Relaxed structures: amorphous Hf70Y22Sr8 oxide

A learned potential made each cell by melting and quenching, and DFT then relaxed it at 0 K.

A cell of the glass, with its volume free (Hf25O65Sr3Y8), relaxed in r2SCAN+rVV10:
101
Lattice="10.97 0 0 0 10.97 0 0 0 10.97" pbc="T T T"
O 7.05 3.781 0.061
O 5.759 9.434 0.094
Hf 7.645 9.921 0.098
O 1.668 0.747 0.207
O 7.961 7.8 0.244
O 4.747 0.887 0.376
O 7.713 1.161 0.537
Hf 1.774 7.495 0.545
Hf 7.301 5.962 0.7
O 1.972 3.169 0.789
Hf 6.003 2.333 1.056
O 9.948 2.679 1.056
O 10.579 0.146 1.654
Y 3.535 4.535 1.663
Sr 10.749 4.961 1.719
Sr 3.976 9.924 1.837
O 5.534 5.691 2.016
Hf 1.051 1.842 2.066
O 8.203 10.077 2.073
O 2.036 6.11 2.191
O 1.752 8.762 2.172
Hf 8.831 1.269 2.251
O 8.473 5.495 2.267
O 4.823 2.811 2.588
O 10.387 7.307 2.686
O 7.352 2.594 2.769
O 2.367 0.663 2.856
Y 10.713 9.384 3.198
O 1.937 3.298 3.337
O 7.101 7.682 3.395
O 10.349 2.219 3.574
Hf 2.266 7.429 3.665
O 4.162 7.9 3.659
O 5.452 10.329 3.842
Hf 5.629 6.4 3.929
Hf 8.932 6.607 3.873
Hf 7.266 9.652 3.919
O 8.317 0.457 4.115
Y 3.638 1.892 4.144
Hf 6.601 3.366 4.505
O 4.842 4.515 4.62
O 7.323 5.362 4.714
O 1.031 8.534 4.773
O 9.154 8.616 4.765
O 10.286 5.571 5.03
O 10.878 10.911 5.018
Y 0.952 4.063 5.132
O 2.357 5.938 5.05
Hf 9.574 1.455 5.339
O 3.175 0.227 5.609
O 5.573 1.992 5.588
Y 4.632 9.377 5.819
O 7.996 2.734 5.855
O 4.948 6.779 5.907
O 3.016 3.033 6.025
O 6.905 9.056 5.951
Hf 1.407 10.178 6.169
Hf 3.719 5.031 6.328
O 10.708 2.749 6.5
O 2.719 8.745 6.605
Hf 8.97 9.29 6.694
Y 1.084 7.162 6.775
O 8.595 0.319 6.867
O 1.696 4.907 7.146
Sr 9.139 4.716 7.156
O 10.906 9.139 7.232
O 5.199 0.049 7.294
Hf 3.618 1.447 7.27
Hf 6.854 1.401 7.415
O 1.537 0.725 7.506
Y 6.475 7.109 7.47
O 6.894 5.046 7.643
O 8.477 7.8 7.882
O 5.168 2.529 8.185
O 4.334 5.245 8.227
O 10.752 6.265 8.243
Hf 0.496 2.23 8.292
O 4.998 8.452 8.415
O 7.747 2.767 8.706
O 2.273 6.978 8.65
O 2.273 2.965 8.928
O 3.463 0.512 9.107
Hf 5.975 4.154 9.135
O 6.872 0.028 9.172
O 10.645 3.845 9.227
Hf 1.351 5.212 9.205
Hf 5.053 10.262 9.378
O 10.264 1.297 9.534
Hf 4.069 6.952 9.57
Y 9.754 7.462 9.804
O 5.919 6.104 10.031
O 9.287 9.77 9.979
Hf 8.989 3.168 10.306
O 8.832 5.272 10.436
Hf 3.157 1.979 10.516
O 0.59 8.813 10.557
O 2.913 5.7 10.731
Hf 10.968 10.69 10.66
O 0.398 6.179 10.787
O 4.598 3.442 10.868
O 3.443 8.361 10.865

A cell of the glass, with its volume free (Hf25O65Sr3Y8), relaxed in r2SCAN+rVV10:
101
Lattice="10.8479 0 0 0 10.8479 0 0 0 10.8479" pbc="T T T"
Hf 6.858 3.07 0.094
Hf 8.777 5.792 0.056
Y 9.766 9.118 0.17
O 4.875 7.453 0.329
O 10.393 7.158 0.566
O 10.678 4.705 0.652
Hf 5.031 5.447 0.693
Hf 1.283 6.089 0.707
Hf 3.702 9.295 0.997
O 5.579 9.901 1.071
O 8.004 1.802 1.168
Hf 9.922 2.763 1.194
O 3.1 5.113 1.242
Y 3.739 2.451 1.345
O 2.647 0.14 1.515
O 5.562 3.688 1.523
O 2.278 7.782 1.454
O 7.95 5.836 1.92
Y 6.69 8.199 1.938
O 8.796 9.272 2.105
O 10.337 0.952 2.216
O 1.761 2.602 2.358
O 5.249 6.176 2.623
O 4.934 1.266 2.738
O 1.21 5.906 2.797
O 4.33 8.542 2.839
Hf 3.244 6.757 2.977
Hf 1.34 0.741 3.126
O 10.349 3.634 3.064
Sr 9.797 6.898 3.234
O 7.794 3.513 3.358
O 0.369 9.706 3.399
Hf 9.18 10.673 3.539
Hf 6.485 1.966 3.737
Hf 1.395 4.081 3.816
Hf 6.835 5.3 3.787
O 7.104 10.248 3.777
O 7.3 7.416 3.965
Y 4.669 10.374 4.006
O 5.511 3.607 4.276
O 3.144 5.197 4.305
O 2.556 10.753 4.69
O 0.379 1.401 4.839
O 8.369 1.531 4.812
Hf 9.337 3.42 4.807
O 2.842 7.779 4.79
O 2.693 2.694 4.861
O 8.56 5.295 4.982
Hf 1.152 8.896 5.063
O 0.099 7.309 5.287
O 9.375 9.702 5.302
O 5.639 1.022 5.399
O 0.259 4.314 5.44
Hf 7.475 8.839 5.393
O 5.62 5.726 5.519
Hf 4.073 3.965 5.672
O 5.31 8.869 5.684
Hf 4.281 7.063 6.088
Hf 1.942 1.348 6.279
Y 10.02 5.989 6.832
O 8.235 7.565 6.761
Y 7.248 1.646 6.94
O 1.16 9.816 6.855
O 5.475 3.308 7.001
O 8.749 3.567 7.038
O 3.272 5.572 7.015
O 7.163 10.02 7.032
O 2.949 3.056 7.314
Hf 5.028 10.02 7.431
O 3.479 8.344 7.547
Y 9.87 10.315 7.584
O 3.418 0.554 7.658
O 0.523 1.537 7.717
Y 6.824 4.865 7.949
O 5.738 6.84 7.914
O 10.786 7.604 8.063
O 5.792 0.746 8.319
O 8.825 1.2 8.383
O 0.435 4.46 8.408
Hf 1.524 8.529 8.534
Hf 4.582 2.295 8.617
Hf 2.422 4.593 8.636
Hf 7.529 7.958 8.631
Hf 10.038 2.795 8.697
O 8.514 6.078 8.814
O 6.638 2.943 8.969
O 5.691 9.004 9.047
O 8.662 9.495 9.189
Hf 4.262 7.367 9.271
O 4.309 5.275 9.546
O 0.413 9.836 9.533
O 2.133 6.624 9.563
Sr 1.876 0.771 9.861
O 2.951 3.005 9.863
O 3.082 9.143 9.925
Sr 6.907 0.028 10.292
O 10.823 2.025 10.439
O 8.812 3.661 10.375
O 6.747 5.117 10.465
O 5.151 1.809 10.597
O 7.825 7.722 10.755

A cell of the glass, with its volume free (Hf25O65Sr3Y8), relaxed in r2SCAN+rVV10:
101
Lattice="11.0138 0 0 0 11.0138 0 0 0 11.0138" pbc="T T T"
O 2.103 5.941 0.116
Hf 10.519 2.506 0.208
O 6.602 9.577 0.322
O 3.365 0.168 0.445
O 8.473 2.142 0.519
O 9.092 9.51 0.516
Sr 10.579 6.442 0.684
Hf 3.93 6.471 0.694
O 1.138 8.76 0.814
Hf 7.853 0.266 0.97
O 4.188 4.317 0.963
Hf 6.313 4.412 1.248
Hf 7.242 7.87 1.313
Hf 10.814 10.124 1.511
O 5.875 6.387 1.632
Hf 2.921 9.391 1.587
Y 4.721 1.483 1.682
O 8.169 4.78 1.892
O 10.758 3.058 2.065
O 9.461 0.459 2.295
O 8.908 7.459 2.26
O 6.575 0.581 2.44
O 3.316 7.606 2.364
Sr 2.022 4.078 2.637
O 5.937 3.158 2.714
O 1.536 10.58 2.677
O 6.702 8.847 2.964
O 4.178 10.589 3.012
Hf 9.366 3.962 3.17
O 10.901 5.347 3.247
O 10.337 9.39 3.43
O 3.462 2.238 3.451
Sr 5.026 7.213 3.949
Hf 8.61 8.324 4.014
Hf 6.086 10.6 4.129
Hf 2.555 0.541 4.171
O 8.809 2.317 4.247
O 4.069 5.02 4.26
Hf 9.711 0.454 4.475
Hf 4.986 3.322 4.54
O 8.07 10.217 4.523
O 0.785 1.512 4.572
O 7.362 6.853 4.586
Y 0.818 8.769 4.921
O 5.47 1.246 5.233
O 9.165 4.697 5.159
Hf 0.12 5.61 5.233
O 1.729 6.783 5.191
O 2.653 9.811 5.235
O 9.993 7.489 5.417
O 5.547 9.116 5.363
O 6.673 3.977 5.482
O 1.5 4.143 5.516
O 10.787 10.534 5.888
Hf 7.609 5.743 6.131
O 2.847 1.078 6.243
Hf 8.207 2.761 6.205
O 8.534 0.835 6.311
Y 3.229 5.58 6.4
Hf 1.259 2.404 6.485
O 4.098 3.408 6.515
O 10.273 2.68 6.742
O 5.65 6.405 6.873
Hf 4.713 1.617 7.245
O 10.702 5.655 7.248
Hf 5.299 8.465 7.167
O 0.953 8.68 7.326
Hf 2.436 10.165 7.266
O 3.432 8.162 7.453
O 8.199 6.971 7.638
O 4.6 10.553 7.648
Hf 10.226 7.627 7.669
O 6.6 2.097 7.8
O 8.237 4.272 7.761
Y 9.918 0.347 7.88
O 1.123 0.677 8.079
O 9.283 9.337 8.178
O 1.217 3.361 8.302
Hf 10.317 4.052 8.413
O 2.469 5.743 8.354
O 6.262 8.73 8.876
O 3.654 1.829 9.038
Y 6.719 5.928 9.107
O 9.508 2.237 9.191
Y 2.064 7.66 9.347
O 2.596 9.995 9.313
O 10.885 7.333 9.478
O 8.017 0.142 9.675
Hf 7.452 2.215 9.658
Hf 8.072 9.117 9.7
Y 2.844 4.194 9.782
O 4.744 6.017 9.924
Hf 2.028 0.897 9.974
Y 4.882 10.271 9.969
O 6.796 4.04 10.333
O 10.428 4.359 10.387
O 7.892 7.169 10.51
O 6.036 1.252 10.867
O 0.19 0.499 10.977
O 1.654 2.661 10.983
O 3.893 8.442 10.99

A cell of the glass, with its volume free (Hf25O65Sr3Y8), relaxed in r2SCAN+rVV10:
101
Lattice="10.9868 0 0 0 10.9868 0 0 0 10.9868" pbc="T T T"
O 4.224 3.855 0.09
O 4.998 6.71 0.314
Hf 5.554 8.698 0.295
O 1.978 2.52 0.436
O 2.522 5.746 0.368
O 10.261 5.824 0.377
O 3.89 0.78 0.483
O 9.032 2.97 0.612
O 7.343 4.95 0.645
O 1.416 10.599 0.697
O 3.512 8.885 0.843
O 6.608 10.462 0.839
O 9.573 10.706 0.912
Y 0.026 8.944 0.951
Hf 2.758 4.052 1.593
O 5.811 2.657 1.773
Y 7.434 6.779 1.842
Hf 5.501 0.758 1.895
Hf 2.19 0.969 1.927
Hf 7.6 3.487 2.04
O 0.188 1.626 2.061
Hf 3.516 7.277 2.128
O 1.338 7.414 2.194
O 9.483 7.762 2.179
O 5.679 8.065 2.249
Hf 10.805 6.018 2.42
O 1.036 4.458 2.73
Hf 9.639 0.541 2.772
O 7.943 1.609 2.83
O 9.035 5.019 2.808
O 3.886 5.318 2.797
O 3.762 10.974 2.871
O 3.105 2.665 3.038
O 6.632 4.962 3.321
O 10.782 9.818 3.314
O 5.761 0.511 3.95
O 3.681 7.848 3.968
O 1.832 0.822 4.08
O 7.71 7.437 4.192
Hf 9.39 8.533 4.18
Y 0.951 2.781 4.385
O 10.389 6.618 4.388
Sr 5.776 9.046 4.39
O 10.161 1.518 4.463
Hf 4.964 4.758 4.452
Sr 1.958 9.346 4.528
O 8.556 10.417 4.474
Hf 3.886 1.258 4.607
Hf 8.239 5.403 4.73
O 5.243 2.894 4.93
Y 7.267 1.619 5.108
O 8.502 3.476 5.078
O 6.426 5.434 5.839
Hf 10.147 0.154 5.879
O 2.744 2.539 5.943
O 3.785 5.389 6.062
O 9.954 8.689 6.168
O 3.525 10.949 6.152
Hf 0.043 6.431 6.329
O 1.747 7.484 6.291
O 0.816 4.553 6.37
O 9.141 5.6 6.543
O 0.91 10.382 6.527
O 0.254 1.842 6.696
O 5.093 8.535 6.656
O 6.044 0.619 6.812
O 8.732 1.059 6.851
Y 9.637 3.357 7.121
Hf 2.673 4.088 7.239
Hf 3.602 7.288 7.171
Hf 1.98 0.915 7.393
O 7.38 3.096 7.598
Hf 6.278 4.767 7.724
Hf 4.913 10.213 7.747
O 2.871 8.899 8.217
Y 0.473 9.016 8.208
O 10.719 6.878 8.255
Sr 8.136 7.672 8.266
Hf 7.259 1.206 8.398
O 5.176 6.455 8.418
O 4.555 3.906 8.454
O 2.611 5.819 8.544
O 2.274 2.696 8.625
O 3.551 0.482 8.738
O 7.056 10.103 8.705
O 7.735 5.359 8.955
O 1.079 0.067 9.116
O 10.312 3.653 9.269
O 8.838 0.935 9.644
O 5.834 1.728 9.656
O 9.739 9.049 9.701
O 4.757 9.495 9.669
Hf 3.936 2.192 9.92
Y 0.897 6.177 9.925
Hf 4.156 5.528 10.011
O 1.34 8.305 10.213
Hf 2.763 9.909 10.178
Hf 8.93 4.597 10.427
Hf 8.254 10.117 10.45
Y 10.767 1.657 10.667
O 7.455 8.124 10.861

A cell of the glass, with its volume free (Hf25O64Sr2Y8), relaxed in r2SCAN+rVV10:
99
Lattice="10.908 0 0 0 10.908 0 0 0 10.908" pbc="T T T"
O 8.073 4.211 0.14
O 3.481 10.448 0.237
O 7.711 1.177 0.375
Hf 9.608 10.521 0.413
O 2.065 7.609 0.47
O 0.911 10.06 0.477
O 4.686 7.385 0.568
O 9.87 8.549 0.561
O 2.238 1.907 0.65
O 4.896 2.387 0.741
O 2.638 4.796 0.698
Hf 6.293 3.767 1.098
Sr 5.612 9.657 1.127
O 10.757 6.272 1.198
Hf 9.649 4.645 1.344
Hf 8.253 7.766 1.681
O 8.052 9.925 1.724
Hf 2.313 0.192 1.759
Hf 3.302 3.263 1.773
Hf 0.586 8.192 1.806
Y 3.457 6.41 2.034
O 9.959 0.672 2.182
O 4.948 4.571 2.305
Hf 7.872 1.022 2.498
O 8.342 5.798 2.53
O 6.491 7.904 2.512
O 7.544 3.06 2.646
O 3.782 10.184 2.907
O 10.115 3.784 3.03
O 1.192 9.951 3.044
O 6.088 0.532 3.075
O 2.822 1.703 3.164
O 1.827 7.388 3.156
O 9.959 8.327 3.257
O 2.725 4.399 3.451
Hf 10.442 10.614 3.976
O 4.236 6.776 4.137
Y 1.002 3.278 4.232
Hf 8.261 4.441 4.23
Hf 4.511 0.742 4.264
Y 2.944 8.757 4.421
Y 6.311 7.383 4.496
O 8.586 0.58 4.615
O 6.383 5.136 4.586
Hf 4.345 4.79 4.747
O 4.816 2.715 4.757
O 7.988 8.775 4.774
O 0.182 1.341 4.889
Hf 9.743 7.884 5.316
O 5.338 9.26 5.288
O 8.81 6.024 5.462
O 10.147 3.799 5.555
O 10.904 9.541 5.602
O 3.087 0.063 5.657
O 7.704 3.016 5.703
O 5.795 0.641 6.045
Hf 7.303 10.122 6.037
O 2.107 3.029 6.119
O 2.874 5.492 6.14
Hf 9.445 1.927 6.182
O 0.305 6.765 6.279
O 2.891 8.408 6.532
Hf 5.896 2.576 6.612
O 4.95 4.345 6.845
Hf 2.135 1.22 6.981
Hf 10.085 5.214 7.065
O 8.976 8.531 7.115
O 8.347 0.579 7.323
Hf 2.021 6.909 7.341
O 0.145 1.388 7.428
Y 4.46 9.785 7.376
O 4.024 2.035 7.64
Hf 3.042 4.04 7.616
O 6.589 9.249 7.703
O 9.411 3.416 8.029
O 0.906 4.932 8.107
Sr 10.575 9.975 8.085
O 6.373 6.611 8.422
O 6.765 2.561 8.483
O 9.006 6.162 8.476
O 2.447 10.697 8.533
Hf 7.854 7.969 8.767
O 2.022 2.622 8.858
O 3.159 5.763 8.864
O 1.102 7.925 8.897
Y 7.449 4.629 9.023
O 3.977 8.354 9.04
Hf 0.01 2.653 9.205
Hf 7.382 0.743 9.298
O 5.541 0.163 9.38
O 8.461 9.885 9.62
Hf 4.864 6.565 9.746
O 10.14 1.024 9.925
Y 3.756 1.403 9.895
Hf 2.399 9.105 10.011
O 5.61 4.748 10.316
Y 1.183 5.789 10.314
O 10.821 3.973 10.698
O 7.504 7.493 10.742

A cell of the glass, with its volume free (Hf25O65Sr3Y8), relaxed in r2SCAN+rVV10:
101
Lattice="10.9527 0 0 0 10.9527 0 0 0 10.9527" pbc="T T T"
Hf 4.406 1.459 0.159
Hf 3.128 4.933 0.159
Sr 8.815 10.232 0.182
Hf 7.615 2.755 0.31
O 1.978 9.423 0.312
O 5.031 10.491 0.263
O 7.941 6.627 0.35
O 9.807 3.045 0.635
Y 4.12 8.499 0.561
O 1.678 3.762 0.739
O 10.544 6.154 0.939
O 2.544 6.768 1.162
O 5.733 2.561 1.319
O 7.772 4.22 1.613
Y 0.687 7.863 1.605
O 8.26 1.464 1.783
O 0.636 1.594 1.825
Hf 1.875 10.894 1.804
O 3.562 1.019 1.934
Hf 8.876 5.872 2.015
O 3.944 4.803 2.066
O 5 7.345 2.175
O 10.937 9.917 2.17
O 7.804 9.926 2.506
Hf 10.018 2.515 2.62
O 3.034 9.274 2.661
Y 5.927 4.14 2.817
O 9.264 7.77 2.883
Sr 2.623 2.88 3.071
Hf 3.294 6.518 3.101
Y 6.796 8 3.14
O 9.861 4.572 3.314
O 7.238 5.894 3.352
Hf 7.426 0.719 3.508
O 1.327 7.049 3.711
Hf 9.651 9.646 3.652
O 9.639 0.897 3.826
O 2.045 0.449 3.926
O 5.436 0.685 3.981
O 0.476 2.922 4.214
Hf 3.809 10.364 4.212
O 7.123 2.634 4.344
O 2.417 4.937 4.379
O 5.411 9.048 4.394
Hf 0.397 5.016 4.637
O 4.622 3.587 4.66
O 4.488 6.456 4.809
O 0.084 9.779 5.061
O 8 10.411 5.066
Sr 8.133 4.765 5.245
Y 0.488 0.976 5.42
O 10.151 6.618 5.352
Hf 5.426 1.978 5.601
O 7.266 7.325 5.736
O 3.195 9.032 5.755
O 3.84 0.74 6.036
Hf 3.752 4.899 6.04
Hf 5.399 7.925 6.032
Y 1.021 8.05 5.984
O 10.542 4.247 6.398
O 2.201 6.282 6.828
O 9.735 1.305 6.917
O 2.262 3.788 6.858
Hf 8.983 7.381 6.89
O 6.708 1.331 7.043
Hf 8.293 10.891 7.042
O 9.444 9.205 7.102
O 4.865 3.345 7.216
O 7.803 3.826 7.338
O 5.504 9.487 7.316
O 4.706 6.445 7.408
Hf 3.362 10.155 7.492
O 1.665 0.322 7.739
O 10.744 6.829 7.828
Hf 0.85 4.98 7.934
Hf 9.541 3.08 7.996
O 1.791 8.719 8.062
Y 2.861 2.229 8.277
Hf 6.423 2.91 8.514
O 7.943 6.802 8.526
Hf 3.18 7.113 8.572
O 4.266 0.586 8.776
O 0.768 2.929 8.787
O 7.757 10.371 8.901
O 10.093 4.696 9.08
O 3.902 8.939 9.179
Hf 5.824 10.181 9.329
O 8.404 2.327 9.385
O 1.982 5.742 9.492
Hf 0.997 10.098 9.62
O 6.636 4.352 9.949
Hf 6.542 6.464 9.908
Y 9.824 6.687 9.912
O 6.248 1.495 10.033
O 10.636 0.522 10.137
O 3.855 3.261 10.056
O 4.429 6.405 10.152
O 6.239 8.421 10.296
O 10.62 8.707 10.309
O 2.202 0.975 10.607
Hf 0.545 2.336 10.764
